Relaxed crystal structures

Li2CdCl4 (Pbam), relaxed in r2SCAN+rVV10:
{"group": "Pbam", "cell": {"a": 6.064, "b": 12.603, "c": 3.71}, "sites": [["Li", "4g", 0.0125, 0.2622, 0], ["Cd", "2b", 0, 0, 0.5], ["Cl", "4g", 0.2426, 0.0871, 0], ["Cl", "4h", 0.2355, 0.8244, 0.5]]}

Li2CdCl4 (R-3m), relaxed in r2SCAN+rVV10:
{"group": "R-3m", "cell": {"a": 3.91, "c": 36.4}, "sites": [["Cd", "3a", 0, 0, 0], ["Cl", "6c", 0, 0, 0.3715], ["Li", "6c", 0, 0, 0.4501], ["Cl", "6c", 0, 0, 0.7866]]}

Li8HgCd3Cl16 (C2/m), relaxed in r2SCAN+rVV10:
{"group": "C2/m", "cell": {"a": 12.518, "b": 8.379, "c": 11.621, "beta": 102.05}, "sites": [["Hg", "2a", 0, 0, 0], ["Cd", "2b", 0, 0.5, 0], ["Li", "4e", 0.25, 0.25, 0], ["Cd", "4i", 0.3358, 0, 0.3605], ["Li", "4i", 0.7551, 0, 0.2969], ["Li", "8j", 0.5489, 0.2591, 0.3174], ["Cl", "4i", 0.8604, 0, 0.1076], ["Cl", "4i", 0.3501, 0, 0.1296], ["Cl", "8j", 0.1169, 0.2822, 0.1311], ["Cl", "4i", 0.1362, 0, 0.3613], ["Cl", "4i", 0.6035, 0, 0.3953], ["Cl", "8j", 0.379, 0.2887, 0.3706]]}

Li8HgCd3Cl16 (C2/m), relaxed in r2SCAN+rVV10:
{"group": "C2/m", "cell": {"a": 13.436, "b": 8.015, "c": 11.533, "beta": 89.33}, "sites": [["Hg", "2a", 0, 0, 0], ["Cd", "2b", 0, 0.5, 0], ["Li", "4e", 0.25, 0.25, 0], ["Cd", "4i", 0.3331, 0, 0.355], ["Li", "4i", 0.8308, 0, 0.3166], ["Li", "8j", 0.5868, 0.2395, 0.3258], ["Cl", "4i", 0.8344, 0, 0.1097], ["Cl", "4i", 0.333, 0, 0.1242], ["Cl", "8j", 0.0897, 0.2638, 0.119], ["Cl", "4i", 0.151, 0, 0.371], ["Cl", "4i", 0.6678, 0, 0.3908], ["Cl", "8j", 0.4201, 0.2673, 0.3759]]}

Li8HgCd3Cl16 (P2/m), relaxed in r2SCAN+rVV10:
{"group": "P2/m", "cell": {"a": 6.491, "b": 3.802, "c": 23.747, "beta": 94.03}, "sites": [["Hg", "1a", 0, 0, 0], ["Cd", "1e", 0.5, 0.5, 0], ["Cd", "2m", 0.1321, 0, 0.3882], ["Li", "2m", 0.3797, 0, 0.1616], ["Li", "2m", 0.7661, 0, 0.2516], ["Li", "2n", 0.2262, 0.5, 0.2522], ["Li", "2n", 0.6369, 0.5, 0.3906], ["Cl", "2m", 0.6794, 0, 0.0625], ["Cl", "2n", 0.1898, 0.5, 0.0645], ["Cl", "2m", 0.0607, 0, 0.1923], ["Cl", "2n", 0.5566, 0.5, 0.1909], ["Cl", "2m", 0.4149, 0, 0.3114], ["Cl", "2n", 0.9254, 0.5, 0.3128], ["Cl", "2m", 0.7991, 0, 0.4336], ["Cl", "2n", 0.3239, 0.5, 0.4389]]}

Li8HgCd3Cl16 (Pm), relaxed in r2SCAN+rVV10:
{"group": "Pm", "cell": {"a": 6.396, "b": 3.761, "c": 24.082, "beta": 92.42}, "sites": [["Hg", "1a", 0.37, 0, 0.125], ["Cd", "1a", 0.5983, 0, 0.871], ["Cd", "1a", 0.1339, 0, 0.3878], ["Cd", "1a", 0.85, 0, 0.612], ["Li", "1a", -0.0063, 0, -0.0028], ["Li", "1b", 0.4407, 0.5, -0.0067], ["Li", "1a", 0.7506, 0, 0.2531], ["Li", "1a", 0.2159, 0, 0.7461], ["Li", "1b", 0.2846, 0.5, 0.2552], ["Li", "1b", 0.7305, 0.5, 0.7468], ["Li", "1b", 0.6391, 0.5, 0.3919], ["Li", "1b", 0.3459, 0.5, 0.6101], ["Cl", "1a", 0.6253, 0, 0.0552], ["Cl", "1a", 0.2911, 0, 0.9354], ["Cl", "1b", 0.1329, 0.5, 0.0532], ["Cl", "1b", 0.7738, 0.5, 0.9366], ["Cl", "1a", 0.1107, 0, 0.1942], ["Cl", "1a", 0.8946, 0, 0.8042], ["Cl", "1b", 0.5993, 0.5, 0.1969], ["Cl", "1b", 0.4106, 0.5, 0.8067], ["Cl", "1a", 0.445, 0, 0.3149], ["Cl", "1a", 0.5505, 0, 0.6868], ["Cl", "1b", 0.9557, 0.5, 0.3121], ["Cl", "1b", 0.0466, 0.5, 0.6872], ["Cl", "1a", 0.7969, 0, 0.4346], ["Cl", "1a", 0.1888, 0, 0.5662], ["Cl", "1b", 0.3211, 0.5, 0.4395], ["Cl", "1b", 0.6623, 0.5, 0.5608]]}

Na8HgCd3Br16 (Pm), relaxed in r2SCAN+rVV10:
{"group": "Pm", "cell": {"a": 7.201, "b": 4.139, "c": 26.165, "beta": 94.28}, "sites": [["Hg", "1b", 0.24, 0.5, 0.246], ["Cd", "1a", 0.3908, 0, 0.1263], ["Cd", "1a", 0.1429, 0, 0.3852], ["Cd", "1a", 0.8836, 0, 0.5976], ["Na", "1a", -0.0037, 0, 0.0018], ["Na", "1b", 0.5061, 0.5, 0.9991], ["Na", "1a", 0.6307, 0, 0.8693], ["Na", "1b", 0.1324, 0.5, 0.8693], ["Na", "1a", 0.2618, 0, 0.737], ["Na", "1b", 0.7619, 0.5, 0.7395], ["Na", "1b", 0.6431, 0.5, 0.3765], ["Na", "1b", 0.3824, 0.5, 0.6055], ["Br", "1a", 0.6726, 0, 0.0653], ["Br", "1a", 0.314, 0, 0.9348], ["Br", "1b", 0.1999, 0.5, 0.0658], ["Br", "1b", 0.8189, 0.5, 0.9353], ["Br", "1a", 0.0829, 0, 0.1822], ["Br", "1a", 0.948, 0, 0.8046], ["Br", "1b", 0.5454, 0.5, 0.1882], ["Br", "1b", 0.4455, 0.5, 0.8033], ["Br", "1a", 0.4272, 0, 0.3107], ["Br", "1a", 0.5927, 0, 0.6727], ["Br", "1b", 0.9747, 0.5, 0.3116], ["Br", "1b", 0.0651, 0.5, 0.6733], ["Br", "1a", 0.8314, 0, 0.43], ["Br", "1a", 0.1917, 0, 0.5519], ["Br", "1b", 0.3219, 0.5, 0.4332], ["Br", "1b", 0.7071, 0.5, 0.5504]]}

Na8HgCd3Cl16 (Pm), relaxed in r2SCAN:
{"group": "Pm", "cell": {"a": 6.921, "b": 3.932, "c": 24.887, "beta": 90.55}, "sites": [["Hg", "1b", 0.167, 0.5, 0.245], ["Cd", "1a", 0.6616, 0, 0.1352], ["Cd", "1a", 0.7438, 0, 0.3857], ["Cd", "1a", 0.023, 0, 0.6077], ["Na", "1b", 0.1967, 0.5, 0.3864], ["Na", "1a", 0.033, 0, 1.0114], ["Na", "1b", 0.5235, 0.5, 1.0044], ["Na", "1a", 0.3577, 0, 0.8779], ["Na", "1b", 0.8593, 0.5, 0.8773], ["Na", "1a", 0.6883, 0, 0.7465], ["Na", "1b", 0.1905, 0.5, 0.7483], ["Na", "1b", 0.5279, 0.5, 0.614], ["Cl", "1a", 1.0415, 0, 0.4407], ["Cl", "1b", 0.5541, 0.5, 0.4245], ["Cl", "1a", 0.3288, 0, 0.3039], ["Cl", "1b", 0.8621, 0.5, 0.317], ["Cl", "1a", 0.02, 0, 0.1872], ["Cl", "1b", 0.5384, 0.5, 0.1932], ["Cl", "1a", 0.3794, 0, 0.068], ["Cl", "1b", 0.8374, 0.5, 0.0757], ["Cl", "1a", 0.6981, 0, 0.942], ["Cl", "1b", 0.1883, 0.5, 0.9431], ["Cl", "1a", 0.0232, 0, 0.8127], ["Cl", "1b", 0.5246, 0.5, 0.812], ["Cl", "1a", 0.3397, 0, 0.6823], ["Cl", "1b", 0.8671, 0.5, 0.6826], ["Cl", "1a", 0.7036, 0, 0.563], ["Cl", "1b", 0.1871, 0.5, 0.5626]]}

Li8HgCd3Cl16 (Pm), relaxed in r2SCAN:
{"group": "Pm", "cell": {"a": 6.401, "b": 3.805, "c": 24.548, "beta": 96.46}, "sites": [["Hg", "1b", 0.24, 0.5, 0.247], ["Cd", "1a", 0.6913, 0, 0.1235], ["Cd", "1a", 0.7914, 0, 0.3842], ["Cd", "1a", 0.8744, 0, 0.6274], ["Li", "1a", 0.0105, 0, 0.9961], ["Li", "1b", 0.4906, 0.5, 0.9996], ["Li", "1a", 0.2917, 0, 0.8784], ["Li", "1b", 0.7888, 0.5, 0.8792], ["Li", "1a", 0.5767, 0, 0.7604], ["Li", "1b", 0.0821, 0.5, 0.759], ["Li", "1b", 0.251, 0.5, 0.4085], ["Li", "1b", 0.38, 0.5, 0.6201], ["Cl", "1a", 0.3623, 0, 0.0531], ["Cl", "1b", 0.8461, 0.5, 0.0608], ["Cl", "1a", 0.651, 0, 0.9382], ["Cl", "1b", 0.1429, 0.5, 0.9382], ["Cl", "1a", 0.9327, 0, 0.8194], ["Cl", "1b", 0.4346, 0.5, 0.8192], ["Cl", "1a", 0.2142, 0, 0.7018], ["Cl", "1b", 0.7239, 0.5, 0.7], ["Cl", "1a", 0.5108, 0, 0.5793], ["Cl", "1b", 0.0288, 0.5, 0.5762], ["Cl", "1a", 0.0848, 0, 0.1819], ["Cl", "1b", 0.5977, 0.5, 0.1868], ["Cl", "1a", 0.4332, 0, 0.3081], ["Cl", "1b", 0.9516, 0.5, 0.3231], ["Cl", "1a", 0.1307, 0, 0.4472], ["Cl", "1b", 0.6155, 0.5, 0.4319]]}

Li8HgCd3Cl16 (P2/m), relaxed in r2SCAN+rVV10:
{"group": "P2/m", "cell": {"a": 7.654, "b": 7.408, "c": 10.46, "beta": 90.08}, "sites": [["Hg", "1a", 0, 0, 0], ["Cd", "1d", 0.5, 0, 0], ["Cd", "1h", 0.5, 0.5, 0.5], ["Cd", "1f", 0, 0.5, 0.5], ["Li", "4o", 0.2525, 0.2517, 0.7507], ["Li", "2m", 0.2517, 0, 0.3596], ["Li", "2n", 0.7503, 0.5, 0.8584], ["Cl", "2m", 0.9817, 0, 0.2472], ["Cl", "2m", 0.5182, 0, 0.2473], ["Cl", "2n", 0.4831, 0.5, 0.7453], ["Cl", "2n", 0.0185, 0.5, 0.7466], ["Cl", "4o", 0.2564, 0.2519, 0.9956], ["Cl", "4o", 0.7505, 0.7474, 0.4966]]}

Li8HgCd3Cl16 (Pmmm), relaxed in r2SCAN+rVV10:
{"group": "Pmmm", "cell": {"a": 14.528, "b": 10.49, "c": 3.726}, "sites": [["Hg", "1a", 0, 0, 0], ["Cd", "1b", 0.5, 0, 0], ["Cd", "2k", 0.2509, 0.5, 0], ["Li", "4z", 0.1248, 0.2519, 0.5], ["Li", "4z", 0.3751, 0.2499, 0.5], ["Cl", "2m", 0, 0.2545, 0], ["Cl", "2o", 0.5, 0.2491, 0], ["Cl", "4y", 0.2502, 0.2511, 0], ["Cl", "2j", 0.1297, 0, 0.5], ["Cl", "2j", 0.3742, 0, 0.5], ["Cl", "2l", 0.1248, 0.5, 0.5], ["Cl", "2l", 0.3766, 0.5, 0.5]]}
